Relaxed point defects in ZnIn2GeN4 (Pmn21)

Each is one defect in a periodic cell, named by the atoms that it adds and removes. Nearby atoms may have rearranged, and its site needn't be the most stable one. Unless it was free, the lattice is the bulk crystal's, which may come from another functional.

N in place of one Zn atom (Ge8In16N33Zn7, charge -3), loosely relaxed in r2SCAN:
64
Lattice="6.7436 5.8126 -5.4572 6.7436 -5.8126 -5.4572 -6.7436 5.8126 -5.4572" pbc="T T T"
N 6.264 6.102 -15.777
Zn 3.452 4.842 -13.651
Ge 6.859 4.812 -13.703
N 5.215 3.935 -13.071
N 8.418 3.907 -12.943
N 3.378 6.671 -12.757
Zn 6.685 0.78 -10.975
Ge 3.428 0.925 -10.907
Ge 9.993 0.948 -10.866
In 5.062 3.837 -10.914
In 1.731 3.902 -10.929
Zn 0.023 6.706 -10.895
Ge 3.375 6.752 -10.897
In 1.398 9.746 -10.885
In 8.549 3.789 -10.804
N -0.29 1.409 -10.467
N 5.048 1.727 -10.371
N 8.325 1.664 -10.357
N 1.809 7.623 -10.334
N 2.134 1.988 -10.229
N 3.405 5.029 -10.214
N 0.021 4.823 -10.062
N 6.788 4.77 -10.146
Ge 6.774 4.769 -8.278
Zn 3.355 -0.965 -8.173
Ge 6.766 -1.038 -8.19
In 5.09 1.815 -8.215
In 8.454 1.823 -8.199
In 1.683 1.859 -8.188
Ge 0.02 4.796 -8.186
Zn -3.348 4.851 -8.175
Zn 3.385 4.854 -8.189
In -1.66 7.693 -8.227
In 1.706 7.691 -8.178
In -1.669 1.869 -8.116
N 5.155 3.905 -7.753
N 8.368 3.905 -7.679
N 5.183 -1.902 -7.611
N 8.36 -1.892 -7.636
N 1.597 3.95 -7.593
N -1.546 3.957 -7.561
N 0.013 6.54 -7.554
N 6.762 0.688 -7.476
N 0.023 0.751 -7.428
N 3.392 0.897 -7.332
N -3.321 6.706 -7.324
N 3.378 6.7 -7.285
In 5.304 3.944 -5.556
In 5.031 -1.869 -5.452
Ge 3.383 0.988 -5.465
Zn 0.031 0.856 -5.407
In -1.768 3.868 -5.417
In 1.758 3.902 -5.437
N -1.795 1.803 -4.869
N 1.816 1.848 -4.88
N 4.97 1.849 -4.923
N -3.491 4.978 -4.78
N 3.499 4.992 -4.786
N 3.389 -0.7 -4.734
N -0.012 4.752 -4.601
N 4.196 -3.556 -4.547
In -1.65 1.808 -2.688
In 1.697 1.815 -2.697
N 0.029 0.68 -2.243

N in place of one Zn atom (Ge8In16N33Zn7, charge +2, atomic moments summing to 0.8 μB), loosely relaxed in r2SCAN:
64
Lattice="6.7436 5.8126 -5.4572 6.7436 -5.8126 -5.4572 -6.7436 5.8126 -5.4572" pbc="T T T"
N 6.913 5.217 -15.772
Zn 3.362 4.919 -13.621
Ge 6.789 4.948 -13.643
N 5.223 4.008 -13.185
N 8.324 4.009 -13.131
N 3.372 6.746 -12.734
N 0.517 0.604 -11.057
Ge 3.417 0.861 -10.999
Zn 6.667 0.911 -10.913
Ge 10.014 1.026 -10.89
In 1.601 3.909 -10.941
In 5.069 3.962 -10.944
In 8.435 3.977 -10.901
Ge 3.358 6.746 -10.866
In 1.811 9.64 -10.939
N 1.529 1.499 -10.527
N 8.394 1.881 -10.377
N 4.834 1.889 -10.349
N 1.761 7.62 -10.311
N 10.078 -0.716 -10.188
N 3.329 4.969 -10.242
N -0.033 4.882 -10.05
N 6.744 4.932 -9.963
Ge 6.736 -0.979 -8.199
Zn 3.403 -0.908 -8.184
In 8.421 1.83 -8.207
In -1.73 1.899 -8.247
In 1.618 1.872 -8.202
In 5.055 1.898 -8.178
Ge -0.021 4.829 -8.18
Zn -3.323 4.873 -8.21
Zn 3.361 4.893 -8.206
In -1.646 7.71 -8.241
In 1.657 7.696 -8.152
Ge 6.8 4.736 -8.101
N 1.583 3.945 -7.669
N 5.173 -1.851 -7.608
N 8.318 -1.859 -7.616
N -1.577 3.948 -7.58
N 8.394 3.912 -7.618
N 5.174 3.987 -7.602
N -0.043 0.814 -7.462
N 6.723 0.751 -7.498
N -0.02 6.562 -7.484
N 3.336 0.962 -7.362
N -3.339 6.737 -7.386
N 3.337 6.71 -7.308
Zn 6.717 0.916 -5.467
Ge 3.355 1.041 -5.481
In 1.693 3.949 -5.479
In 5.026 4.067 -5.467
In 5.002 -1.855 -5.444
Zn -0.024 0.945 -5.412
In -1.648 3.822 -5.418
N 4.747 -3.859 -4.876
N 1.757 1.875 -4.874
N 4.954 1.948 -4.939
N 3.355 -0.679 -4.775
N -3.324 5 -4.769
N -1.801 1.768 -4.733
N -0.004 4.883 -4.608
In 1.718 1.9 -2.726
In -1.668 1.861 -2.518
N 0.19 0.659 -1.558

N in place of one Zn atom (Ge8In16N33Zn7, charge -2, atomic moments summing to 0.7 μB), loosely relaxed in r2SCAN:
64
Lattice="6.7436 5.8126 -5.4572 6.7436 -5.8126 -5.4572 -6.7436 5.8126 -5.4572" pbc="T T T"
Ge 6.822 4.746 -13.641
Zn 3.434 4.845 -13.637
N 5.194 3.903 -13.06
N 8.399 3.889 -12.976
N 3.366 6.668 -12.752
Zn 6.688 0.789 -10.953
Ge 3.419 0.928 -10.895
Ge 10.012 0.961 -10.861
In 5.042 3.826 -10.895
In 1.732 3.91 -10.916
Zn 0.024 6.691 -10.892
Ge 3.372 6.753 -10.896
In 1.442 9.743 -10.869
In 8.541 3.787 -10.817
N -0.212 1.508 -10.71
N -0.46 0.431 -10.504
N 5.04 1.727 -10.355
N 8.339 1.672 -10.359
N 1.802 7.626 -10.329
N 2.132 1.996 -10.207
N 6.78 4.753 -10.152
N 3.405 5.035 -10.192
N 0.022 4.823 -10.047
Ge 6.774 4.774 -8.28
Zn 3.364 -0.967 -8.168
Ge 6.764 -1.04 -8.18
In 5.093 1.819 -8.198
In 8.447 1.822 -8.198
In 1.699 1.858 -8.164
Zn -3.355 4.841 -8.164
Ge 0.019 4.782 -8.173
Zn 3.392 4.853 -8.165
In -1.664 7.65 -8.207
In 1.703 7.65 -8.171
In -1.689 1.864 -8.112
N 5.176 3.911 -7.682
N 5.176 -1.899 -7.605
N 8.361 -1.891 -7.623
N -1.551 3.947 -7.558
N 1.601 3.944 -7.581
N 8.35 3.904 -7.642
N 0.014 0.712 -7.494
N 6.763 0.688 -7.468
N 0.011 6.522 -7.531
N 3.398 0.886 -7.325
N -3.339 6.698 -7.312
N 3.391 6.703 -7.28
Ge 3.378 0.982 -5.462
In 5.274 3.918 -5.491
In 5.029 -1.852 -5.446
Zn 0.026 0.843 -5.418
In -1.757 3.882 -5.416
In 1.759 3.915 -5.427
N -1.792 1.807 -4.898
N 1.808 1.849 -4.906
N 4.973 1.829 -4.904
N -3.487 4.983 -4.766
N 3.51 5.005 -4.768
N 3.37 -0.706 -4.726
N 4.237 -3.56 -4.552
N -0.006 4.76 -4.59
In -1.658 1.824 -2.717
In 1.706 1.829 -2.716
N 0.03 0.701 -2.329

N in place of one Ge atom (Ge7In16N33Zn8, charge +1), loosely relaxed in r2SCAN:
64
Lattice="6.7436 5.8126 -5.4572 6.7436 -5.8126 -5.4572 -6.7436 5.8126 -5.4572" pbc="T T T"
Ge 6.735 4.811 -13.657
Zn 3.328 4.927 -13.585
N 8.282 3.839 -13.128
N 5.151 3.969 -13.057
N 3.418 6.842 -12.825
In 8.41 3.904 -10.967
Ge 3.391 6.831 -10.954
Ge 3.346 0.985 -10.914
Ge 10.098 0.964 -10.908
In 5.042 3.935 -10.891
In 1.688 9.725 -10.887
Zn 6.704 0.846 -10.847
In 1.672 3.969 -10.542
N 4.954 1.831 -10.359
N 8.476 1.818 -10.398
N 1.775 7.631 -10.363
N 1.762 1.824 -10.329
N 10.092 -0.751 -10.176
N 3.413 5.126 -10.208
N 6.754 4.88 -10.065
N -0.011 10.691 -10.064
N -0.247 5.011 -9.69
N -0.577 5.126 -8.371
Zn 3.381 -1.002 -8.198
In -1.589 1.906 -8.226
In 5.041 1.864 -8.162
In 8.403 1.882 -8.207
Ge 6.784 4.838 -8.193
Zn 3.507 4.867 -8.153
In 1.626 7.519 -8.221
In -1.768 7.757 -8.204
Ge 6.775 -0.99 -8.134
In 1.734 1.814 -8.141
N -1.384 4.203 -7.768
N 1.9 3.836 -7.728
N -0.173 6.22 -7.66
N 5.19 -1.87 -7.593
N 5.256 3.934 -7.605
N 8.353 3.952 -7.603
N 0.016 0.727 -7.469
N 6.74 0.753 -7.459
N 8.31 -1.792 -7.382
N 3.411 0.798 -7.303
N 3.368 6.74 -7.324
N -3.395 6.757 -7.331
In 1.726 3.93 -5.632
Zn 6.736 -4.903 -5.473
In 4.993 -1.89 -5.459
In -1.635 4.011 -5.489
In 5.019 3.953 -5.459
Zn 0.026 0.928 -5.429
Ge 3.346 0.965 -5.446
Zn 6.709 0.984 -5.443
N -1.78 1.924 -4.951
N 4.939 -3.953 -4.895
N 1.798 1.872 -4.85
N 4.932 1.854 -4.886
N -3.359 5.047 -4.787
N 3.33 -0.778 -4.75
N 0.074 4.831 -4.564
Zn 3.218 -0.833 -2.762
In -1.685 1.88 -2.763
In 1.647 1.989 -2.676
N -0.002 0.765 -2.05

N in place of one Ge atom (Ge7In16N33Zn8, charge -1), loosely relaxed in r2SCAN:
64
Lattice="6.7436 5.8126 -5.4572 6.7436 -5.8126 -5.4572 -6.7436 5.8126 -5.4572" pbc="T T T"
Ge 6.711 4.802 -13.662
Zn 3.335 4.936 -13.583
N 8.264 3.825 -13.14
N 5.127 3.956 -13.078
N 3.416 6.854 -12.822
In 8.407 3.909 -10.978
Zn 6.706 0.828 -10.939
Ge 3.338 0.984 -10.923
Ge 10.105 0.987 -10.903
In 5.033 3.918 -10.913
Ge 3.38 6.828 -10.95
In 1.684 9.721 -10.895
In 1.621 3.993 -10.534
N 8.473 1.826 -10.395
N 1.763 7.627 -10.36
N 1.759 1.829 -10.331
N 4.946 1.823 -10.349
N 10.091 -0.725 -10.169
N 3.414 5.116 -10.221
N 6.742 4.879 -10.074
N -0.021 10.694 -10.074
N -0.178 4.974 -9.711
N -0.318 4.955 -8.251
Zn 3.374 -1.021 -8.203
In 1.719 1.807 -8.152
In 5.017 1.873 -8.154
In 8.395 1.893 -8.205
In -1.591 1.987 -8.195
Ge 6.804 4.846 -8.198
Zn 3.539 4.891 -8.168
In 1.586 7.474 -8.207
In -1.717 7.677 -8.21
Ge 6.765 -0.977 -8.136
N -1.497 4.209 -7.775
N 2.043 3.775 -7.661
N 5.189 -1.86 -7.574
N 5.281 3.942 -7.608
N 8.372 3.97 -7.613
N -0.164 6.255 -7.633
N -0.001 0.721 -7.479
N 6.73 0.767 -7.458
N 8.308 -1.774 -7.397
N 3.391 0.775 -7.32
N -3.428 6.785 -7.33
N 3.377 6.757 -7.319
In 1.72 3.944 -5.617
In -1.633 4.003 -5.551
Zn 6.726 -4.889 -5.47
Ge 3.312 0.974 -5.462
In 4.998 3.956 -5.468
In 5.017 -1.829 -5.409
Zn 0.004 0.931 -5.435
Zn 6.669 0.935 -5.409
N 4.938 -3.929 -4.886
N -1.796 1.922 -4.932
N 1.76 1.877 -4.853
N 4.883 1.876 -4.916
N 3.293 -0.759 -4.768
N -3.358 5.04 -4.791
N 0.053 4.838 -4.568
In -1.685 1.901 -2.752
Zn 3.333 -0.854 -2.749
In 1.651 2.004 -2.677
N -0.003 0.773 -2.054

N in place of one Ge atom (Ge7In16N33Zn8, charge +2, atomic moments summing to 0.7 μB), loosely relaxed in r2SCAN:
64
Lattice="6.7436 5.8126 -5.4572 6.7436 -5.8126 -5.4572 -6.7436 5.8126 -5.4572" pbc="T T T"
Ge 6.73 4.81 -13.655
Zn 3.355 4.929 -13.597
N 8.287 3.871 -13.114
N 5.154 3.955 -13.057
N 3.402 6.828 -12.816
In 8.41 3.908 -10.953
Zn 6.706 0.861 -10.859
Ge 3.352 0.988 -10.913
Ge 10.095 0.972 -10.916
In 5.04 3.937 -10.894
Zn -0.024 6.794 -10.891
Ge 3.379 6.835 -10.946
In 1.683 9.735 -10.897
In 1.688 3.968 -10.745
N 4.954 1.836 -10.365
N 8.474 1.817 -10.4
N 1.771 7.644 -10.363
N 1.759 1.855 -10.348
N 10.12 -0.741 -10.175
N 3.38 5.114 -10.211
N 6.744 4.886 -10.065
N -0.008 10.701 -10.06
N -0.164 4.958 -9.686
N -0.493 5.079 -8.356
Zn 3.371 -0.977 -8.189
In 1.686 1.781 -8.19
In -1.624 1.89 -8.234
In 5.055 1.865 -8.174
In 8.397 1.879 -8.209
Ge 6.759 4.839 -8.195
Zn 3.504 4.907 -8.174
In 1.631 7.571 -8.223
In -1.752 7.735 -8.2
Ge 6.746 -0.979 -8.142
N -1.329 4.176 -7.763
N -0.125 6.2 -7.663
N 5.172 -1.85 -7.581
N 5.217 3.938 -7.612
N 8.332 3.953 -7.612
N 8.308 -1.805 -7.477
N -0.008 0.734 -7.471
N 6.739 0.751 -7.45
N 2.01 3.777 -7.547
N 3.384 0.863 -7.316
N -3.386 6.745 -7.328
N 3.356 6.747 -7.333
Zn 6.718 -4.905 -5.476
In 5.038 3.946 -5.456
In -1.663 4.006 -5.492
In 5.007 -1.886 -5.44
Zn 0.009 0.928 -5.431
Ge 3.351 0.971 -5.449
In 1.721 3.923 -5.442
N 4.933 -3.95 -4.902
N 4.94 1.844 -4.883
N -1.788 1.921 -4.945
N 3.341 -0.771 -4.755
N 1.793 1.849 -4.842
N -3.371 5.058 -4.777
N 0.032 4.851 -4.566
Zn 3.199 -0.831 -2.772
In -1.691 1.9 -2.756
In 1.641 1.943 -2.677
N -0.021 0.762 -2.046

N in place of one In atom (Ge8In15N33Zn8, charge +2), loosely relaxed in r2SCAN:
64
Lattice="6.7436 5.8126 -5.4572 6.7436 -5.8126 -5.4572 -6.7436 5.8126 -5.4572" pbc="T T T"
Ge 6.853 4.746 -13.729
Zn 3.36 4.931 -13.622
N 8.376 3.912 -13.076
N 5.228 4.06 -13.091
N 3.489 6.794 -12.815
In 1.724 9.689 -10.986
Zn 6.757 0.912 -10.897
Ge 10.116 0.982 -10.893
In 5.061 3.942 -10.927
In 8.412 3.886 -10.903
Ge 3.401 6.78 -10.944
Ge 3.466 0.905 -10.807
In 1.655 3.978 -10.663
N 1.803 7.626 -10.374
N 8.531 1.836 -10.335
N 4.968 1.865 -10.318
N 10.092 -0.753 -10.199
N 3.404 5.051 -10.216
N 6.746 4.915 -10.081
N 0.024 10.612 -10.113
N 6.776 -0.935 -10.021
N -0.083 4.94 -10.039
N 1.789 1.519 -9.649
N 1.75 1.192 -8.341
Zn 3.379 -1.086 -8.234
In 4.978 1.934 -8.182
In 8.44 1.867 -8.181
In -1.517 1.956 -8.189
Ge 6.745 4.848 -8.197
Ge -0.011 4.906 -8.16
Zn 3.357 4.933 -8.164
In 1.675 7.63 -8.2
In -1.75 7.748 -8.226
Ge 6.743 -0.957 -8.146
N 0.539 0.859 -7.751
N 8.332 3.97 -7.67
N 1.574 4.093 -7.709
N 5.144 -1.821 -7.604
N 2.909 1.047 -7.599
N -1.597 4.019 -7.611
N 5.148 3.992 -7.632
N 6.675 0.804 -7.505
N -0.088 6.666 -7.493
N 8.311 -1.822 -7.442
N 3.396 6.787 -7.307
N -3.436 6.815 -7.213
In 1.684 3.974 -5.599
Zn 6.712 0.928 -5.481
Ge 3.188 1.004 -5.469
In -1.63 3.908 -5.455
In 4.998 3.949 -5.483
Zn 6.644 -4.97 -5.407
In 5.009 -1.861 -5.442
Zn 0.056 0.964 -5.397
N 4.83 1.839 -5.02
N 4.965 -3.95 -4.864
N -1.747 1.821 -4.912
N 3.308 -0.718 -4.81
N 1.724 1.934 -4.846
N -3.349 4.976 -4.765
Zn 3.346 -0.875 -2.713
In -1.662 1.887 -2.721
In 1.641 1.962 -2.681
N 0.013 0.764 -1.981

N in place of one In atom (Ge8In15N33Zn8, charge -2), loosely relaxed in r2SCAN:
64
Lattice="6.7436 5.8126 -5.4572 6.7436 -5.8126 -5.4572 -6.7436 5.8126 -5.4572" pbc="T T T"
Ge 6.837 4.8 -13.624
Zn 3.369 4.922 -13.636
N 8.369 3.855 -13.094
N 5.19 4.016 -13.074
N 3.5 6.8 -12.82
Ge 3.353 0.964 -10.984
Zn 0.006 0.892 -10.896
Zn 6.719 0.92 -10.886
Ge 10.141 0.972 -10.882
N 1.746 1.856 -10.906
In 5.036 3.898 -10.911
In 8.446 3.87 -10.928
Ge 3.42 6.789 -10.947
In 1.702 9.729 -10.927
In 1.703 3.927 -10.753
N 1.813 7.633 -10.387
N 4.897 1.832 -10.307
N 8.542 1.814 -10.317
N 3.413 5.084 -10.2
N 6.752 4.833 -10.075
N -0.018 4.934 -10.028
N 0.014 10.667 -10.037
In -1.676 7.729 -8.26
Zn 3.341 -0.973 -8.203
Ge 6.745 -0.941 -8.181
In 8.426 1.857 -8.158
Zn -3.343 4.835 -8.2
Ge 6.727 4.787 -8.203
In 1.693 7.601 -8.208
In 4.794 1.847 -8.143
In -1.391 1.859 -8.133
Ge 0.041 4.875 -8.142
Zn 3.376 4.92 -8.148
N 1.684 1.372 -7.865
N 5.158 -1.818 -7.605
N -1.53 3.942 -7.616
N 5.136 3.924 -7.624
N 8.326 3.943 -7.628
N 1.625 4.155 -7.607
N 8.325 -1.715 -7.54
N 6.627 0.817 -7.531
N -0.043 6.635 -7.47
N 0.482 0.785 -7.393
N -3.269 6.658 -7.403
N 2.875 0.87 -7.332
N 3.425 6.796 -7.294
Zn 6.718 0.919 -5.49
In -1.683 3.946 -5.464
In 1.687 3.893 -5.52
In 5.041 3.938 -5.462
In 5.07 -1.893 -5.426
Ge 3.225 0.972 -5.378
Zn 0.087 0.93 -5.323
N 4.889 1.83 -4.991
N -1.749 1.853 -4.909
N 4.989 -3.978 -4.831
N 3.355 -0.793 -4.769
N 3.37 5.045 -4.754
N -3.376 5.053 -4.766
N 1.761 1.895 -4.677
N 0.007 4.88 -4.594
In -1.647 1.902 -2.735
In 1.683 1.934 -2.44
N -0.048 0.692 -2.053

N in place of one In atom (Ge8In15N33Zn8, charge +3, atomic moments summing to 0.7 μB), loosely relaxed in r2SCAN:
64
Lattice="6.7436 5.8126 -5.4572 6.7436 -5.8126 -5.4572 -6.7436 5.8126 -5.4572" pbc="T T T"
Ge 6.86 4.758 -13.724
Zn 3.376 4.927 -13.626
N 8.38 3.927 -13.064
N 5.238 4.057 -13.089
N 3.474 6.78 -12.812
In 1.721 9.693 -10.99
Zn 6.749 0.92 -10.9
Ge 10.109 0.977 -10.899
In 5.073 3.941 -10.928
In 8.414 3.885 -10.89
Ge 3.395 6.78 -10.941
Ge 3.466 0.913 -10.805
In 1.665 4.002 -10.798
N 1.796 7.626 -10.379
N 8.526 1.826 -10.341
N 4.973 1.866 -10.325
N 10.119 -0.752 -10.196
N 3.393 5.039 -10.225
N 6.748 4.917 -10.077
N 0.032 10.626 -10.105
N 6.744 -0.925 -10.028
N -0.056 4.9 -10.05
N 1.789 1.572 -9.641
N 1.749 1.243 -8.328
Zn 3.375 -1.079 -8.236
Ge 6.721 -0.963 -8.159
In -1.549 1.922 -8.206
In 4.99 1.921 -8.191
In 8.43 1.856 -8.183
Ge 6.752 4.84 -8.197
Ge -0.076 4.922 -8.19
Zn 3.431 4.92 -8.194
In 1.68 7.661 -8.212
In -1.748 7.753 -8.22
N 0.534 0.892 -7.742
N 8.337 3.96 -7.673
N 5.133 -1.836 -7.608
N 2.909 1.074 -7.594
N -1.588 3.986 -7.61
N 5.159 3.975 -7.63
N 1.598 4.25 -7.586
N 8.309 -1.83 -7.511
N 6.67 0.787 -7.497
N -0.064 6.65 -7.501
N 3.368 6.744 -7.32
N -3.425 6.809 -7.214
In 5.001 -1.87 -5.452
Zn 6.711 0.925 -5.479
Ge 3.202 1 -5.463
In 5.021 3.941 -5.48
Zn 6.643 -4.966 -5.406
Zn 0.049 0.958 -5.4
In -1.654 3.897 -5.449
In 1.695 3.967 -5.445
N 4.841 1.834 -5.008
N 4.953 -3.953 -4.88
N -1.755 1.814 -4.909
N 3.316 -0.72 -4.805
N 1.724 1.915 -4.844
N -3.36 4.986 -4.762
Zn 3.342 -0.879 -2.714
In -1.67 1.87 -2.719
In 1.636 1.926 -2.677
N 0.003 0.752 -1.976

N in place of one In atom (Ge8In15N33Zn8, charge +1, atomic moments summing to 0.8 μB), loosely relaxed in r2SCAN:
64
Lattice="6.7436 5.8126 -5.4572 6.7436 -5.8126 -5.4572 -6.7436 5.8126 -5.4572" pbc="T T T"
Ge 6.86 4.776 -13.722
Zn 3.352 4.923 -13.605
N 8.371 3.902 -13.081
N 5.228 4.062 -13.092
N 3.488 6.798 -12.817
In 1.724 9.688 -10.98
Zn -0.064 0.849 -10.861
Zn 6.738 0.911 -10.892
Ge 10.122 0.984 -10.891
In 5.054 3.934 -10.927
In 8.419 3.89 -10.912
Ge 3.397 6.767 -10.943
Ge 3.415 0.904 -10.791
In 1.667 3.861 -10.573
N 1.802 7.623 -10.377
N 8.531 1.835 -10.336
N 4.95 1.854 -10.323
N 10.097 -0.752 -10.194
N 3.395 5.045 -10.217
N 6.746 4.914 -10.087
N 0.024 10.612 -10.114
N 6.777 -0.938 -10.011
N -0.066 4.931 -10.036
N 1.808 1.597 -9.712
N 1.746 1.258 -8.347
Zn 3.372 -1.035 -8.219
In -1.496 1.95 -8.182
In 4.954 1.928 -8.184
In 8.436 1.867 -8.18
Ge 6.747 4.848 -8.201
Ge -0.015 4.91 -8.157
Zn 3.356 4.932 -8.163
In 1.672 7.634 -8.2
In -1.756 7.751 -8.219
Ge 6.751 -0.965 -8.131
N 0.514 0.862 -7.773
N 8.334 3.97 -7.671
N 1.569 4.098 -7.698
N 5.147 -1.824 -7.602
N 2.942 0.99 -7.613
N -1.602 4.02 -7.611
N 5.153 3.992 -7.633
N 6.669 0.805 -7.507
N -0.09 6.667 -7.487
N 8.312 -1.825 -7.413
N 3.397 6.788 -7.305
N -3.444 6.816 -7.211
In 1.686 3.977 -5.594
Zn 6.716 0.914 -5.48
Ge 3.191 1.016 -5.515
In -1.634 3.907 -5.451
In 5.007 3.947 -5.479
In 5.017 -1.858 -5.44
Zn 0.062 0.96 -5.44
N 4.831 1.84 -5.011
N 4.97 -3.951 -4.864
N -1.746 1.814 -4.917
N 1.724 1.932 -4.856
N 3.312 -0.704 -4.821
N -3.345 4.963 -4.768
Zn 3.347 -0.863 -2.718
In -1.662 1.891 -2.725
In 1.643 1.969 -2.689
N 0.013 0.763 -1.988

N in place of one In atom (Ge8In15N33Zn8, charge -1, atomic moments summing to 0.7 μB), loosely relaxed in r2SCAN:
64
Lattice="6.7436 5.8126 -5.4572 6.7436 -5.8126 -5.4572 -6.7436 5.8126 -5.4572" pbc="T T T"
Ge 6.857 4.772 -13.64
Zn 3.366 4.936 -13.634
N 8.384 3.855 -13.084
N 5.215 4.026 -13.068
N 3.499 6.806 -12.812
Ge 3.356 0.975 -10.987
Zn 0.009 0.897 -10.895
Zn 6.723 0.927 -10.892
Ge 10.139 0.974 -10.878
N 1.746 1.862 -10.913
In 5.036 3.91 -10.902
In 8.444 3.868 -10.916
Ge 3.417 6.795 -10.939
In 1.711 9.739 -10.931
In 1.701 3.934 -10.768
N 1.807 7.645 -10.388
N 4.902 1.842 -10.317
N 8.542 1.816 -10.315
N 3.407 5.088 -10.199
N 6.753 4.835 -10.073
N -0.017 4.935 -10.028
N 0.015 10.663 -10.041
In -1.669 7.729 -8.258
Zn 3.353 -0.985 -8.207
Ge 6.742 -0.934 -8.184
In 4.808 1.863 -8.156
In 8.424 1.861 -8.156
Zn -3.344 4.843 -8.201
Ge 6.725 4.795 -8.201
In 1.705 7.602 -8.21
In -1.407 1.871 -8.137
Ge 0.045 4.863 -8.144
Zn 3.355 4.905 -8.144
N 1.689 1.264 -7.927
N 5.156 -1.817 -7.603
N -1.534 3.947 -7.615
N 5.136 3.93 -7.622
N 8.323 3.949 -7.625
N 1.612 4.08 -7.607
N 8.323 -1.71 -7.548
N 6.622 0.823 -7.528
N -0.029 6.632 -7.481
N 0.47 0.734 -7.399
N -3.261 6.67 -7.406
N 2.898 0.898 -7.293
N 3.42 6.783 -7.292
Zn 6.712 0.911 -5.494
In 1.683 3.904 -5.503
In 5.034 3.948 -5.469
In -1.683 3.952 -5.464
In 5.072 -1.891 -5.423
Ge 3.213 0.973 -5.353
Zn 0.083 0.93 -5.316
N 4.873 1.837 -4.99
N -1.751 1.859 -4.905
N 4.99 -3.977 -4.834
N 3.353 -0.794 -4.773
N -3.374 5.065 -4.765
N 1.753 1.9 -4.671
N 3.371 5.048 -4.748
N 0.002 4.892 -4.596
In -1.653 1.897 -2.732
In 1.681 1.935 -2.434
N -0.052 0.697 -2.05

Zn in place of one N atom (Ge8In16N31Zn9, charge +1), loosely relaxed in r2SCAN:
64
Lattice="6.7436 5.8126 -5.4572 6.7436 -5.8126 -5.4572 -6.7436 5.8126 -5.4572" pbc="T T T"
Ge 6.715 4.838 -13.62
Zn 3.382 4.906 -13.642
N 5.13 3.984 -13.041
N 8.318 4.024 -13.043
N 3.375 6.762 -12.805
In 1.463 3.579 -11.215
Ge 3.385 6.79 -10.961
Ge 3.356 0.911 -10.923
Ge 10.112 1 -10.918
In 4.951 3.921 -10.891
In 8.484 3.968 -10.881
In 1.667 9.744 -10.921
Zn 6.722 0.977 -10.79
N 8.547 1.884 -10.354
N 1.772 1.713 -10.305
N 4.881 1.85 -10.346
N 1.732 7.595 -10.315
N 10.113 -0.717 -10.201
N 3.146 5.029 -10.246
N 6.7 4.835 -10.066
N -0.026 10.629 -10.034
Zn 1.206 5.631 -9.815
Ge 6.716 -1.008 -8.251
Zn 3.368 -0.923 -8.192
In -1.665 1.906 -8.218
In 5.009 1.882 -8.232
In 8.439 1.892 -8.223
Ge 6.718 4.805 -8.193
Zn -3.328 4.875 -8.189
In 1.666 1.891 -8.139
Zn 3.343 4.863 -8.114
In -1.692 7.714 -8.135
Ge 0.044 4.926 -7.975
In 1.642 7.776 -8.041
N 8.343 -1.921 -7.857
N 5.136 -1.861 -7.693
N 6.736 0.758 -7.582
N 5.139 3.945 -7.621
N -1.547 3.979 -7.611
N 8.318 3.957 -7.625
N -0.025 0.759 -7.499
N 1.604 3.929 -7.464
N 3.375 0.908 -7.334
N -3.386 6.716 -7.333
N -0.04 6.686 -7.297
N 3.351 6.74 -7.335
Zn 6.556 1.249 -5.711
In 5.266 -1.88 -5.503
Zn -0.022 0.868 -5.48
Ge 3.385 0.931 -5.477
In 4.997 3.97 -5.461
Zn 6.705 -4.97 -5.433
In -1.697 3.888 -5.447
In 1.712 3.886 -5.327
N 4.963 -3.963 -4.909
N 1.783 1.747 -4.928
N -1.804 1.795 -4.884
N 4.915 1.878 -4.862
N 3.516 -0.803 -4.776
N -3.382 4.991 -4.773
N -0.024 4.894 -4.641
In 1.659 1.749 -2.807
In -1.688 1.861 -2.715
N -0.026 0.714 -2.018

Zn in place of one N atom (Ge8In16N31Zn9, charge +3), loosely relaxed in r2SCAN:
64
Lattice="6.7436 5.8126 -5.4572 6.7436 -5.8126 -5.4572 -6.7436 5.8126 -5.4572" pbc="T T T"
Ge 6.78 4.876 -13.657
Zn 3.396 4.877 -13.607
N 5.205 3.981 -13.097
N 8.329 3.993 -13.05
N 3.352 6.713 -12.807
In 1.691 3.911 -10.959
In 5.084 3.888 -10.964
Ge 3.358 6.791 -10.952
Zn 0.009 0.9 -10.88
Zn 6.727 0.895 -10.877
Ge 3.376 0.973 -10.882
Ge 10.094 0.952 -10.896
In 8.43 3.918 -10.895
In 1.701 9.755 -10.942
N 4.97 1.831 -10.356
N 8.514 1.817 -10.374
N 1.774 7.655 -10.396
N 1.792 1.874 -10.302
N 3.373 5.036 -10.278
N 3.358 -0.755 -10.202
N -0.063 4.84 -10.144
N 6.729 4.863 -10.051
N 0.016 10.689 -10.058
Ge -0.391 4.865 -8.363
Zn 3.93 4.946 -8.427
In 1.676 7.814 -8.278
Ge 6.701 -1.006 -8.178
Zn 3.333 -0.876 -8.187
In -1.708 1.82 -8.225
In 5.075 1.834 -8.198
In 8.402 1.846 -8.199
Ge 6.812 4.798 -8.189
In -1.693 7.728 -8.169
In 1.687 1.98 -8.124
N 5.102 -1.885 -7.668
N 8.308 -1.893 -7.673
N -1.718 3.899 -7.609
N 5.283 3.883 -7.578
N 8.363 3.927 -7.636
N 6.734 0.716 -7.49
N 0.011 0.807 -7.491
N 0.083 6.467 -7.513
N 3.257 6.602 -7.354
N 3.356 0.965 -7.31
Zn 1.795 5.112 -7.332
N -3.338 6.724 -7.298
In 4.973 -1.945 -5.54
Zn -0.028 0.883 -5.454
Zn 6.729 0.935 -5.485
Ge 3.389 0.944 -5.441
In -1.735 3.905 -5.424
In 5.078 3.902 -5.431
In 1.71 3.776 -5.053
N 4.932 -4.003 -4.935
N -1.812 1.819 -4.889
N 4.96 1.824 -4.858
N 3.379 -0.784 -4.761
N 1.779 1.722 -4.816
N 3.381 5.025 -4.762
N -0.03 4.856 -4.601
Zn 3.299 -0.913 -2.741
In -1.673 1.854 -2.739
In 1.662 1.791 -2.64
N -0.039 0.704 -1.999
